Relaxed structures from a DFT study of these cases:
- off-center N on Si's site in WSi2 (I4/mmm)
- off-center N on W's site in WSi2 (I4/mmm)
- interstitial N in WSi2 (I4/mmm)

They can include metastable forms and reference structures, such as a clean host or a free molecule. Learned potentials proposed many of the starting structures, and made any amorphous part.

A periodic cell (NSi150W75), relaxed in r2SCAN:
226
Lattice="-16.0581 0 0 0 16.0581 0 8.029 8.029 -11.7061" pbc="T T T"
W -4.812 11.246 -11.704
W 4.812 11.246 -11.704
W -1.605 14.452 -11.704
W 1.605 14.452 -11.704
W -4.812 17.659 -11.704
W 4.812 17.659 -11.704
W -8.029 8.228 -11.601
W -8.029 20.676 -11.601
Si -3.215 9.637 -10.419
Si 0 9.631 -10.42
Si 3.215 9.637 -10.419
Si -6.41 9.67 -10.383
Si 6.41 9.67 -10.383
Si -6.421 12.848 -10.416
Si -3.209 12.848 -10.416
Si 0 12.843 -10.418
Si 3.209 12.848 -10.416
Si 6.421 12.848 -10.416
Si -6.421 16.056 -10.416
Si -3.209 16.057 -10.416
Si 0 16.061 -10.418
Si 3.209 16.057 -10.416
Si 6.421 16.056 -10.416
Si -6.41 19.235 -10.383
Si 6.41 19.235 -10.383
Si -3.215 19.268 -10.419
Si 0 19.274 -10.42
Si 3.215 19.268 -10.419
Si -6.459 22.481 -10.368
Si -3.231 22.481 -10.421
Si 0 22.481 -10.422
Si 3.231 22.481 -10.421
Si 6.459 22.481 -10.368
Si -4.829 8.029 -9.088
Si -1.611 8.025 -9.099
Si 1.611 8.025 -9.099
Si 4.829 8.029 -9.088
Si -8.029 8.057 -9.08
Si -4.813 11.249 -9.088
Si -1.607 11.237 -9.097
Si 1.607 11.237 -9.097
Si 4.813 11.249 -9.088
Si -8.029 11.254 -9.08
Si -8.029 14.452 -9.091
Si -4.816 14.452 -9.092
Si -1.605 14.452 -9.095
Si 1.605 14.452 -9.095
Si 4.816 14.452 -9.092
Si -8.029 17.651 -9.08
Si -4.813 17.655 -9.088
Si -1.607 17.668 -9.097
Si 1.607 17.668 -9.097
Si 4.813 17.655 -9.088
Si -8.029 20.848 -9.08
Si -4.829 20.875 -9.088
Si -1.611 20.88 -9.099
Si 1.611 20.88 -9.099
Si 4.829 20.875 -9.088
W -9.633 6.423 -7.784
W -6.425 6.423 -7.784
W -3.217 6.423 -7.808
W 0 6.423 -7.811
W 3.217 6.423 -7.808
W -3.215 9.631 -7.809
W 0 9.629 -7.813
W 3.215 9.631 -7.809
W -9.645 9.653 -7.784
W -6.413 9.653 -7.784
W -3.208 12.849 -7.803
W 0 12.843 -7.807
W 3.208 12.849 -7.803
W -9.638 12.852 -7.799
W -6.42 12.852 -7.799
W -9.638 16.053 -7.799
W -6.42 16.053 -7.799
W -3.208 16.056 -7.803
W 0 16.062 -7.807
W 3.208 16.056 -7.803
W -9.645 19.252 -7.784
W -6.413 19.252 -7.784
W -3.215 19.274 -7.809
W 0 19.276 -7.813
W 3.215 19.274 -7.809
Si -11.232 4.819 -6.513
Si -8.029 4.809 -6.506
Si -4.826 4.819 -6.513
Si -1.609 4.821 -6.522
Si 1.609 4.821 -6.522
Si -11.232 8.028 -6.513
Si -8.029 8.037 -6.506
Si -4.826 8.028 -6.513
Si -1.609 8.025 -6.522
Si 1.609 8.025 -6.522
Si -11.242 11.243 -6.511
Si -8.029 11.248 -6.507
Si -4.816 11.243 -6.511
Si -1.608 11.232 -6.525
Si 1.608 11.232 -6.525
Si -11.244 14.452 -6.513
Si -8.029 14.452 -6.51
Si -4.814 14.452 -6.513
Si -1.604 14.452 -6.521
Si 1.604 14.452 -6.521
Si -11.242 17.662 -6.511
Si -8.029 17.657 -6.507
Si -4.816 17.662 -6.511
Si -1.608 17.673 -6.525
Si 1.608 17.673 -6.525
Si -9.632 6.423 -5.186
Si -6.427 6.423 -5.186
Si -3.216 6.423 -5.193
Si 0 6.423 -5.197
Si 3.216 6.423 -5.193
Si -9.634 9.637 -5.186
Si -6.424 9.637 -5.186
Si -3.219 9.623 -5.201
Si 0 9.616 -5.207
Si 3.219 9.623 -5.201
Si -9.637 12.849 -5.187
Si -6.421 12.849 -5.187
Si -3.213 12.843 -5.197
Si 0 12.839 -5.21
Si 3.213 12.843 -5.197
Si -9.637 16.055 -5.187
Si -6.421 16.055 -5.187
Si -3.213 16.062 -5.197
Si 0 16.066 -5.21
Si 3.213 16.062 -5.197
Si -9.634 19.267 -5.186
Si -6.424 19.267 -5.186
Si -3.219 19.282 -5.201
Si 0 19.289 -5.207
Si 3.219 19.282 -5.201
W -11.239 4.819 -3.899
W -8.029 4.816 -3.895
W -4.819 4.819 -3.899
W -1.609 4.824 -3.908
W 1.609 4.824 -3.908
W -11.239 8.028 -3.899
W -8.029 8.031 -3.895
W -4.819 8.028 -3.899
W -1.609 8.023 -3.908
W 1.609 8.023 -3.908
W -11.24 11.238 -3.904
W -8.029 11.245 -3.896
W -4.818 11.238 -3.904
W -1.621 11.212 -3.93
W 1.621 11.212 -3.93
W -11.249 14.452 -3.901
W -8.029 14.452 -3.897
W -4.809 14.452 -3.901
W -1.598 14.452 -3.897
W 1.598 14.452 -3.897
W -11.24 17.667 -3.904
W -8.029 17.66 -3.896
W -4.818 17.667 -3.904
W -1.621 17.693 -3.93
W 1.621 17.693 -3.93
Si 0 12.729 -2.693
Si 0 16.176 -2.693
Si -12.842 3.223 -2.615
Si -9.635 3.21 -2.61
Si -6.424 3.21 -2.61
Si -3.216 3.223 -2.615
Si 0 3.23 -2.621
Si -12.843 6.423 -2.613
Si -9.633 6.423 -2.61
Si -6.426 6.423 -2.61
Si -3.216 6.423 -2.613
Si 0 6.423 -2.615
Si -12.842 9.624 -2.615
Si -9.635 9.636 -2.61
Si -6.424 9.636 -2.61
Si -3.216 9.624 -2.615
Si 0 9.616 -2.621
Si -12.849 12.817 -2.628
Si -9.638 12.847 -2.611
Si -6.42 12.847 -2.611
Si -3.209 12.817 -2.628
Si -12.849 16.087 -2.628
Si -9.638 16.057 -2.611
Si -6.42 16.057 -2.611
Si -3.209 16.087 -2.628
Si -14.38 14.452 -1.374
Si -1.678 14.452 -1.374
Si -14.444 1.622 -1.299
Si -11.246 1.605 -1.287
Si -8.029 1.603 -1.288
Si -4.812 1.605 -1.287
Si -1.614 1.622 -1.299
Si -14.452 4.822 -1.291
Si -11.238 4.819 -1.289
Si -8.029 4.816 -1.287
Si -4.82 4.819 -1.289
Si -1.606 4.822 -1.291
Si -14.452 8.024 -1.291
Si -11.238 8.028 -1.289
Si -8.029 8.03 -1.287
Si -4.82 8.028 -1.289
Si -1.606 8.024 -1.291
Si -14.444 11.225 -1.299
Si -11.246 11.242 -1.287
Si -8.029 11.244 -1.288
Si -4.812 11.242 -1.287
Si -1.614 11.225 -1.299
Si -11.254 14.452 -1.289
Si -8.029 14.452 -1.289
Si -4.804 14.452 -1.289
N 0 14.452 -0.854
W -9.635 3.21 0
W -6.423 3.21 0
W 0 3.238 -0.013
W -12.844 6.423 0.001
W -3.214 6.423 0.001
W 0 6.423 0.001
W -9.635 9.637 0
W -6.423 9.637 0
W 0 9.608 -0.013
W -9.643 12.848 -0.002
W -6.415 12.848 -0.002
W -12.874 12.852 -0.01
W -3.185 12.852 -0.01
W -12.874 16.052 -0.01
W -9.643 16.056 -0.002
W -6.415 16.056 -0.002
W -3.185 16.052 -0.01

A periodic cell (NSi150W74), relaxed in r2SCAN:
225
Lattice="-16.0581 0 0 0 16.0581 0 8.029 8.029 -11.7061" pbc="T T T"
W -1.607 14.451 -11.703
W 1.607 14.45 -11.703
W -1.608 17.665 -11.703
W 1.604 17.662 -11.702
N -7.86 8.198 -10.499
Si 6.663 9.402 -10.544
Si -6.532 9.526 -10.474
Si 6.354 22.412 -10.45
Si -6.656 22.721 -10.544
Si -3.226 9.64 -10.418
Si 0.002 9.632 -10.42
Si 3.242 9.643 -10.421
Si -6.418 12.832 -10.418
Si -3.215 12.844 -10.419
Si 0.001 12.842 -10.416
Si 3.217 12.841 -10.419
Si 6.418 12.821 -10.418
Si -6.426 16.06 -10.42
Si -3.216 16.059 -10.416
Si -0.002 16.056 -10.413
Si 3.215 16.055 -10.416
Si 6.427 16.057 -10.419
Si -6.415 19.3 -10.421
Si -3.217 19.275 -10.419
Si -0.003 19.273 -10.416
Si 3.21 19.268 -10.419
Si 6.416 19.271 -10.413
Si -3.237 22.476 -10.418
Si -0.002 22.485 -10.419
Si 3.213 22.474 -10.413
Si -4.849 8.031 -9.114
Si -1.614 8.029 -9.098
Si 1.614 8.033 -9.096
Si 4.845 8.052 -9.11
Si -8.028 11.209 -9.114
Si -4.836 11.222 -9.105
Si -1.608 11.237 -9.096
Si 1.612 11.236 -9.097
Si 4.853 11.21 -9.12
Si -8.029 14.444 -9.098
Si 1.609 14.449 -9.093
Si 4.823 14.446 -9.097
Si -4.821 14.45 -9.096
Si -1.608 14.45 -9.093
Si -8.025 17.672 -9.096
Si -4.822 17.67 -9.097
Si -1.609 17.667 -9.093
Si 1.605 17.663 -9.092
Si 4.818 17.66 -9.094
Si -8.006 20.903 -9.11
Si -4.848 20.911 -9.12
Si -1.612 20.881 -9.097
Si 1.602 20.877 -9.094
Si 4.811 20.869 -9.094
Si -8.031 8.027 -8.791
W -9.641 6.417 -7.795
W -6.422 6.423 -7.783
W -3.219 6.428 -7.806
W 0 6.427 -7.808
W 3.216 6.423 -7.805
W -9.635 9.636 -7.783
W -3.214 9.636 -7.804
W 0.001 9.634 -7.807
W 3.219 9.632 -7.806
W -6.402 9.656 -7.755
W -9.63 12.839 -7.806
W -6.423 12.844 -7.804
W -3.213 12.845 -7.808
W 0.001 12.846 -7.804
W 3.217 12.841 -7.811
W -9.632 16.058 -7.808
W -6.424 16.06 -7.807
W -3.212 16.059 -7.804
W 0 16.058 -7.799
W 3.212 16.056 -7.804
W -9.636 19.274 -7.805
W -6.426 19.277 -7.806
W -3.217 19.275 -7.811
W -0.002 19.27 -7.804
W 3.209 19.267 -7.805
Si -11.249 4.809 -6.511
Si -8.03 4.814 -6.511
Si -4.812 4.815 -6.518
Si -1.61 4.821 -6.521
Si 1.608 4.821 -6.519
Si -11.244 8.028 -6.511
Si -4.812 8.033 -6.507
Si -1.609 8.031 -6.519
Si 1.608 8.031 -6.519
Si -11.243 11.246 -6.518
Si -8.025 11.246 -6.507
Si -4.809 11.249 -6.508
Si -1.608 11.24 -6.519
Si 1.61 11.24 -6.52
Si -11.237 14.448 -6.521
Si -8.028 14.449 -6.519
Si -4.818 14.45 -6.519
Si 1.608 14.449 -6.517
Si -1.607 14.451 -6.515
Si -11.237 17.666 -6.519
Si -8.027 17.666 -6.519
Si -4.818 17.668 -6.52
Si -1.609 17.667 -6.517
Si 1.605 17.663 -6.515
Si -8.02 8.038 -6.41
Si -9.642 6.416 -5.178
Si -6.413 6.416 -5.179
Si -3.211 6.424 -5.192
Si 0 6.426 -5.196
Si 3.211 6.425 -5.191
Si -9.642 9.645 -5.179
Si -6.411 9.647 -5.172
Si -3.21 9.636 -5.19
Si 0 9.635 -5.195
Si 3.212 9.637 -5.192
Si -9.634 12.847 -5.192
Si -6.422 12.848 -5.19
Si 0.001 12.843 -5.195
Si 3.213 12.847 -5.193
Si -3.208 12.85 -5.19
Si -9.632 16.058 -5.196
Si -6.423 16.058 -5.195
Si -3.215 16.059 -5.195
Si 0 16.058 -5.182
Si 3.218 16.057 -5.195
Si -9.634 19.269 -5.191
Si -6.422 19.27 -5.192
Si -3.211 19.271 -5.193
Si -0.001 19.276 -5.195
Si 3.211 19.269 -5.191
W -11.241 4.817 -3.9
W -8.029 4.818 -3.897
W -4.817 4.817 -3.901
W -1.607 4.821 -3.913
W 1.609 4.821 -3.911
W -11.24 8.029 -3.897
W -8.03 8.028 -3.881
W -4.816 8.029 -3.893
W -1.605 8.031 -3.904
W 1.606 8.031 -3.904
W -11.241 11.241 -3.901
W -8.029 11.242 -3.893
W -4.813 11.245 -3.896
W -1.607 11.241 -3.907
W 1.606 11.242 -3.91
W -11.237 14.451 -3.913
W -8.027 14.453 -3.904
W -4.817 14.451 -3.907
W -1.602 14.456 -3.901
W 1.604 14.456 -3.901
W -11.237 17.667 -3.911
W -8.027 17.664 -3.904
W -4.817 17.664 -3.91
W -1.602 17.662 -3.901
W 1.603 17.661 -3.9
Si -12.861 3.197 -2.608
Si -9.634 3.212 -2.612
Si -6.421 3.212 -2.613
Si -3.197 3.2 -2.61
Si 0.002 3.221 -2.616
Si -12.846 6.424 -2.612
Si -9.637 6.421 -2.603
Si -6.42 6.42 -2.603
Si -3.211 6.423 -2.612
Si 0 6.421 -2.615
Si -12.846 9.637 -2.613
Si -9.638 9.639 -2.603
Si -6.423 9.635 -2.604
Si -3.211 9.636 -2.612
Si 0.001 9.64 -2.615
Si -9.635 12.847 -2.612
Si -6.422 12.847 -2.612
Si -0.004 12.846 -2.613
Si -12.858 12.861 -2.61
Si -3.191 12.867 -2.604
Si -12.837 16.061 -2.616
Si -9.637 16.058 -2.615
Si -6.418 16.059 -2.615
Si -3.212 16.054 -2.613
Si 0.002 16.06 -2.595
Si -14.484 1.574 -1.273
Si -11.242 1.617 -1.299
Si -8.027 1.603 -1.29
Si -4.81 1.615 -1.296
Si -1.577 1.588 -1.274
Si -14.441 4.816 -1.299
Si -11.251 4.807 -1.283
Si -8.028 4.814 -1.284
Si -4.802 4.803 -1.284
Si -1.614 4.817 -1.299
Si -14.455 8.031 -1.29
Si -11.244 8.031 -1.284
Si -8.03 8.028 -1.278
Si -4.814 8.026 -1.284
Si -1.602 8.03 -1.29
Si -14.443 11.248 -1.296
Si -8.032 11.244 -1.284
Si -4.824 11.234 -1.29
Si -1.615 11.245 -1.298
Si -11.255 11.256 -1.284
Si -11.242 14.445 -1.299
Si -4.813 14.443 -1.298
Si -14.47 14.481 -1.274
Si -8.028 14.456 -1.29
Si -1.537 14.521 -1.248
W -12.835 3.223 -0.009
W -9.63 3.21 0
W -6.427 3.207 0
W -3.227 3.227 -0.02
W -0.001 3.239 -0.021
W -12.848 6.428 0
W -3.207 6.428 0.001
W 0.001 6.416 -0.004
W -12.851 9.631 0
W -3.211 9.631 0
W -0.001 9.654 -0.002
W -12.831 12.831 -0.02
W -6.427 12.847 0
W -3.233 12.825 -0.003
W -9.63 12.851 0.001
W -0.011 12.852 -0.008
W -3.206 16.048 -0.008
W -12.819 16.057 -0.021
W -9.642 16.059 -0.004
W -6.404 16.058 -0.002

A periodic cell (NSi150W74), relaxed in r2SCAN:
225
Lattice="-16.0581 0 0 0 16.0581 0 8.029 8.029 -11.7061" pbc="T T T"
W -1.606 14.451 -11.703
W 1.606 14.451 -11.703
W -1.606 17.663 -11.702
W 1.606 17.663 -11.702
N -8.029 8.277 -10.519
Si -6.609 9.463 -10.508
Si 6.609 9.463 -10.508
Si -6.425 22.479 -10.474
Si 6.425 22.479 -10.474
Si -3.236 9.642 -10.42
Si 0 9.633 -10.42
Si 3.236 9.642 -10.42
Si -6.419 12.83 -10.418
Si -3.216 12.843 -10.419
Si 0 12.842 -10.416
Si 3.216 12.843 -10.419
Si 6.419 12.83 -10.418
Si -6.426 16.057 -10.419
Si -3.214 16.057 -10.416
Si 0 16.055 -10.413
Si 3.214 16.057 -10.416
Si 6.426 16.057 -10.419
Si -6.415 19.276 -10.415
Si -3.214 19.273 -10.419
Si 0 19.272 -10.416
Si 3.214 19.273 -10.419
Si 6.415 19.276 -10.415
Si -3.22 22.477 -10.413
Si 0 22.485 -10.419
Si 3.22 22.477 -10.413
Si -1.614 8.033 -9.097
Si 1.614 8.033 -9.097
Si -4.851 8.053 -9.114
Si 4.851 8.053 -9.114
Si -8.029 11.21 -9.116
Si -4.848 11.216 -9.113
Si -1.611 11.237 -9.097
Si 1.611 11.237 -9.097
Si 4.848 11.216 -9.113
Si -8.029 14.445 -9.097
Si -4.822 14.448 -9.096
Si -1.608 14.449 -9.093
Si 1.608 14.449 -9.093
Si 4.822 14.448 -9.096
Si -8.029 17.668 -9.095
Si -4.818 17.663 -9.095
Si -1.606 17.664 -9.092
Si 1.606 17.664 -9.092
Si 4.818 17.663 -9.095
Si -8.029 20.892 -9.106
Si -4.824 20.885 -9.104
Si -1.606 20.878 -9.095
Si 1.606 20.878 -9.095
Si 4.824 20.885 -9.104
Si -8.029 8.008 -8.83
W -9.637 6.418 -7.795
W -6.421 6.418 -7.795
W -3.218 6.425 -7.806
W 0 6.428 -7.808
W 3.218 6.425 -7.806
W -9.645 9.646 -7.767
W -6.413 9.646 -7.767
W -3.216 9.635 -7.806
W 0 9.635 -7.807
W 3.216 9.635 -7.806
W -9.633 12.843 -7.805
W -6.425 12.843 -7.805
W -3.215 12.843 -7.809
W 0 12.847 -7.803
W 3.215 12.843 -7.809
W -9.633 16.059 -7.807
W -6.425 16.059 -7.807
W -3.211 16.058 -7.803
W 0 16.058 -7.799
W 3.211 16.058 -7.803
W -9.635 19.273 -7.805
W -6.423 19.273 -7.805
W -3.212 19.27 -7.807
W 0 19.271 -7.804
W 3.212 19.27 -7.807
Si -11.248 4.811 -6.514
Si -8.029 4.813 -6.511
Si -4.81 4.811 -6.514
Si -1.609 4.822 -6.52
Si 1.609 4.822 -6.52
Si -11.243 8.031 -6.511
Si -4.815 8.031 -6.511
Si -1.609 8.032 -6.519
Si 1.609 8.032 -6.519
Si -11.244 11.246 -6.514
Si -8.029 11.246 -6.508
Si -4.814 11.246 -6.514
Si -1.609 11.24 -6.519
Si 1.609 11.24 -6.519
Si -11.239 14.449 -6.519
Si -8.029 14.449 -6.518
Si -4.819 14.449 -6.519
Si -1.608 14.45 -6.515
Si 1.608 14.45 -6.515
Si -11.239 17.666 -6.518
Si -8.029 17.664 -6.517
Si -4.819 17.666 -6.518
Si -1.607 17.665 -6.515
Si 1.607 17.665 -6.515
Si -8.029 8.043 -6.426
Si -9.642 6.417 -5.18
Si -6.416 6.417 -5.18
Si -3.212 6.425 -5.193
Si 0 6.427 -5.196
Si 3.212 6.425 -5.193
Si -9.643 9.645 -5.177
Si -6.415 9.645 -5.177
Si -3.212 9.637 -5.191
Si 0 9.636 -5.195
Si 3.212 9.637 -5.191
Si -9.635 12.848 -5.191
Si -6.423 12.848 -5.191
Si -3.21 12.849 -5.191
Si 0 12.843 -5.194
Si 3.21 12.849 -5.191
Si -9.634 16.058 -5.194
Si -6.424 16.058 -5.194
Si -3.215 16.058 -5.194
Si 0 16.058 -5.182
Si 3.215 16.058 -5.194
Si -9.635 19.269 -5.191
Si -6.423 19.269 -5.191
Si -3.211 19.27 -5.192
Si 0 19.277 -5.195
Si 3.211 19.27 -5.192
W -11.241 4.818 -3.902
W -8.029 4.818 -3.899
W -4.818 4.818 -3.902
W -1.609 4.824 -3.914
W 1.609 4.824 -3.914
W -11.24 8.029 -3.896
W -8.029 8.027 -3.883
W -4.818 8.029 -3.896
W -1.606 8.032 -3.905
W 1.606 8.032 -3.905
W -11.244 11.244 -3.898
W -8.029 11.243 -3.892
W -4.814 11.244 -3.898
W -1.607 11.242 -3.907
W 1.607 11.242 -3.907
W -11.24 14.451 -3.909
W -8.029 14.454 -3.903
W -4.819 14.451 -3.909
W -1.602 14.456 -3.899
W 1.602 14.456 -3.899
W -11.24 17.666 -3.91
W -8.029 17.664 -3.904
W -4.818 17.666 -3.91
W -1.602 17.662 -3.899
W 1.602 17.662 -3.899
Si -12.862 3.2 -2.609
Si -9.636 3.212 -2.613
Si -6.422 3.212 -2.613
Si -3.196 3.2 -2.609
Si 0 3.226 -2.617
Si -12.846 6.424 -2.613
Si -9.638 6.42 -2.604
Si -6.421 6.42 -2.604
Si -3.212 6.424 -2.613
Si 0 6.422 -2.616
Si -12.846 9.637 -2.613
Si -9.636 9.636 -2.605
Si -6.422 9.636 -2.605
Si -3.212 9.637 -2.613
Si 0 9.64 -2.615
Si -9.636 12.847 -2.612
Si -6.422 12.847 -2.612
Si 0 12.846 -2.612
Si -12.866 12.868 -2.604
Si -3.192 12.868 -2.604
Si -12.843 16.056 -2.613
Si -9.639 16.059 -2.614
Si -6.419 16.059 -2.614
Si -3.215 16.056 -2.613
Si 0 16.062 -2.594
Si -14.484 1.584 -1.272
Si -11.246 1.617 -1.297
Si -8.029 1.604 -1.29
Si -4.812 1.617 -1.297
Si -1.574 1.584 -1.272
Si -14.443 4.82 -1.3
Si -11.254 4.805 -1.284
Si -8.029 4.814 -1.285
Si -4.804 4.805 -1.284
Si -1.615 4.82 -1.3
Si -14.455 8.031 -1.291
Si -11.243 8.028 -1.285
Si -8.029 8.028 -1.279
Si -4.815 8.028 -1.285
Si -1.603 8.031 -1.291
Si -14.443 11.246 -1.297
Si -11.24 11.241 -1.288
Si -8.029 11.244 -1.285
Si -4.818 11.241 -1.288
Si -1.615 11.246 -1.297
Si -11.244 14.444 -1.297
Si -4.814 14.444 -1.297
Si -8.029 14.456 -1.289
Si -14.516 14.519 -1.25
Si -1.542 14.519 -1.25
W -12.833 3.227 -0.015
W -9.63 3.209 0
W -6.428 3.209 0
W -3.225 3.227 -0.015
W 0 3.259 -0.027
W -12.849 6.429 0
W -3.209 6.429 0
W 0 6.422 -0.006
W -12.848 9.631 0
W -3.211 9.631 0
W 0 9.654 -0.001
W -12.832 12.831 -0.004
W -9.632 12.849 0
W -6.426 12.849 0
W -3.226 12.831 -0.004
W 0 12.847 -0.005
W -12.835 16.049 -0.013
W -3.223 16.049 -0.013
W -9.648 16.058 -0.003
W -6.41 16.058 -0.003

A periodic cell (NSi149W75), relaxed in r2SCAN:
225
Lattice="-16.0581 0 0 0 16.0581 0 8.029 8.029 -11.7061" pbc="T T T"
W 4.822 11.226 -11.704
W 8.024 11.226 -11.704
W 4.822 17.678 -11.704
W 8.024 17.678 -11.704
W -4.832 20.88 -11.704
W 1.62 20.88 -11.704
W 4.832 20.891 -11.703
W 8.014 20.891 -11.703
W -4.832 24.082 -11.704
W 1.62 24.082 -11.704
W 4.832 24.072 -11.703
W 8.014 24.072 -11.703
Si -6.434 9.624 -10.411
Si -3.215 9.632 -10.419
Si 0.004 9.632 -10.419
Si 3.222 9.624 -10.411
Si 6.423 9.633 -10.404
Si -6.426 12.843 -10.419
Si -3.215 12.844 -10.423
Si 0.003 12.844 -10.423
Si 3.215 12.843 -10.419
Si 6.423 12.842 -10.418
Si -6.426 16.062 -10.419
Si -3.215 16.061 -10.423
Si 0.003 16.061 -10.423
Si 3.215 16.062 -10.419
Si 6.423 16.062 -10.418
Si -6.434 19.28 -10.411
Si -3.215 19.273 -10.419
Si 0.004 19.273 -10.419
Si 3.222 19.28 -10.411
Si 6.423 19.272 -10.404
Si -6.425 22.481 -10.404
Si -3.216 22.481 -10.418
Si 0.004 22.481 -10.418
Si 3.214 22.481 -10.404
Si 6.423 22.481 -10.222
Si -8.018 8.04 -9.083
Si -4.819 8.029 -9.092
Si -1.606 8.029 -9.095
Si 1.608 8.029 -9.092
Si 4.807 8.04 -9.083
Si -8.029 11.239 -9.092
Si -4.819 11.239 -9.098
Si -1.606 11.239 -9.099
Si 1.607 11.239 -9.098
Si 4.818 11.239 -9.092
Si -8.029 14.452 -9.095
Si -4.819 14.452 -9.099
Si -1.606 14.452 -9.1
Si 1.607 14.452 -9.099
Si 4.818 14.452 -9.095
Si -8.029 17.666 -9.092
Si -4.819 17.665 -9.098
Si -1.606 17.665 -9.099
Si 1.607 17.665 -9.098
Si 4.818 17.666 -9.092
Si -8.018 20.865 -9.083
Si -4.819 20.876 -9.092
Si -1.606 20.876 -9.095
Si 1.608 20.876 -9.092
Si 4.807 20.865 -9.083
W -9.635 6.423 -7.762
W -6.427 6.423 -7.796
W -3.213 6.423 -7.804
W 0.001 6.423 -7.804
W 3.216 6.423 -7.796
W -9.635 9.631 -7.796
W -6.42 9.638 -7.797
W -3.213 9.631 -7.809
W 0.001 9.631 -7.809
W 3.208 9.638 -7.797
W -9.635 12.845 -7.804
W -6.427 12.845 -7.809
W -3.216 12.842 -7.82
W 0.004 12.842 -7.82
W 3.215 12.845 -7.809
W -9.635 16.059 -7.804
W -6.427 16.059 -7.809
W -3.216 16.063 -7.82
W 0.004 16.063 -7.82
W 3.215 16.059 -7.809
W -9.635 19.274 -7.796
W -6.42 19.266 -7.797
W -3.213 19.273 -7.809
W 0.001 19.273 -7.809
W 3.208 19.266 -7.797
Si -11.249 4.809 -6.499
Si -8.021 4.809 -6.499
Si -4.815 4.815 -6.511
Si -1.606 4.816 -6.515
Si 1.603 4.815 -6.511
Si -11.249 8.037 -6.499
Si -8.021 8.037 -6.499
Si -4.815 8.031 -6.511
Si -1.606 8.03 -6.515
Si 1.603 8.031 -6.511
Si -11.243 11.243 -6.511
Si -8.027 11.243 -6.511
Si -4.814 11.244 -6.515
Si -1.606 11.244 -6.523
Si 1.603 11.244 -6.515
Si -11.242 14.452 -6.515
Si -8.028 14.452 -6.515
Si -4.814 14.452 -6.523
Si -1.606 14.452 -6.526
Si 1.602 14.452 -6.523
Si -11.243 17.661 -6.511
Si -8.027 17.661 -6.511
Si -4.814 17.661 -6.515
Si -1.606 17.66 -6.523
Si 1.603 17.661 -6.515
Si -9.635 6.423 -5.169
Si -6.419 6.423 -5.183
Si -3.209 6.423 -5.19
Si -0.003 6.423 -5.19
Si 3.208 6.423 -5.183
Si -9.635 9.639 -5.183
Si -6.413 9.645 -5.184
Si -3.208 9.639 -5.194
Si -0.003 9.639 -5.194
Si 3.201 9.645 -5.184
Si -9.635 12.849 -5.19
Si -6.419 12.85 -5.194
Si -3.213 12.845 -5.201
Si 0.001 12.845 -5.201
Si 3.207 12.85 -5.194
Si -9.635 16.056 -5.19
Si -6.419 16.055 -5.194
Si -3.213 16.059 -5.201
Si 0.001 16.059 -5.201
Si 3.207 16.055 -5.194
Si -9.635 19.266 -5.183
Si -6.413 19.259 -5.184
Si -3.208 19.266 -5.194
Si -0.003 19.266 -5.194
Si 3.201 19.259 -5.184
W -1.606 14.452 -3.998
W -11.244 4.814 -3.896
W -8.026 4.814 -3.896
W -4.813 4.815 -3.9
W -1.606 4.82 -3.902
W 1.601 4.815 -3.9
W -11.244 8.032 -3.896
W -8.026 8.032 -3.896
W -4.813 8.031 -3.9
W -1.606 8.027 -3.902
W 1.601 8.031 -3.9
W -11.243 11.245 -3.9
W -8.027 11.245 -3.9
W -4.808 11.25 -3.901
W -1.606 11.226 -3.922
W 1.597 11.25 -3.901
W -11.238 14.452 -3.902
W -8.031 14.452 -3.902
W -4.832 14.452 -3.922
W 1.621 14.452 -3.922
W -11.243 17.66 -3.9
W -8.027 17.66 -3.9
W -4.808 17.655 -3.901
W -1.606 17.679 -3.922
W 1.597 17.655 -3.901
Si -12.856 3.202 -2.61
Si -9.635 3.206 -2.61
Si -6.414 3.202 -2.61
Si -3.205 3.195 -2.614
Si -0.006 3.195 -2.614
Si -12.852 6.423 -2.61
Si -9.635 6.423 -2.606
Si -6.418 6.423 -2.61
Si -3.208 6.423 -2.612
Si -0.003 6.423 -2.612
Si -12.856 9.644 -2.61
Si -9.635 9.64 -2.61
Si -6.414 9.644 -2.61
Si -3.205 9.651 -2.614
Si -0.006 9.651 -2.614
Si -9.635 12.85 -2.612
Si -12.863 12.853 -2.614
Si -6.407 12.853 -2.614
Si -3.121 12.938 -2.602
Si -0.091 12.938 -2.602
Si -3.121 15.967 -2.602
Si -0.091 15.967 -2.602
Si -12.863 16.052 -2.614
Si -9.635 16.055 -2.612
Si -6.407 16.052 -2.614
Si -14.479 1.579 -1.295
Si -11.247 1.6 -1.291
Si -8.023 1.6 -1.291
Si -4.791 1.579 -1.295
Si -1.606 1.581 -1.318
Si -14.458 4.811 -1.291
Si -11.245 4.814 -1.288
Si -8.025 4.814 -1.288
Si -4.812 4.811 -1.291
Si -1.606 4.812 -1.293
Si -14.458 8.036 -1.291
Si -11.245 8.033 -1.288
Si -8.025 8.033 -1.288
Si -4.812 8.036 -1.291
Si -1.606 8.035 -1.293
Si -11.247 11.246 -1.291
Si -8.023 11.246 -1.291
Si -14.479 11.267 -1.295
Si -4.791 11.267 -1.295
Si -1.606 11.265 -1.318
Si -14.477 14.452 -1.318
Si -11.246 14.452 -1.293
Si -8.024 14.452 -1.293
Si -4.793 14.452 -1.318
N -1.606 14.452 -0.267
W -12.854 3.204 -0.003
W -9.635 3.206 -0.003
W -6.415 3.204 -0.003
W -12.852 6.423 -0.003
W -9.635 6.423 -0.004
W -6.418 6.423 -0.003
W -3.209 6.423 -0.001
W -0.003 6.423 -0.001
W -12.854 9.643 -0.003
W -9.635 9.64 -0.003
W -6.415 9.643 -0.003
W -9.635 12.849 -0.001
W -9.635 16.055 -0.001
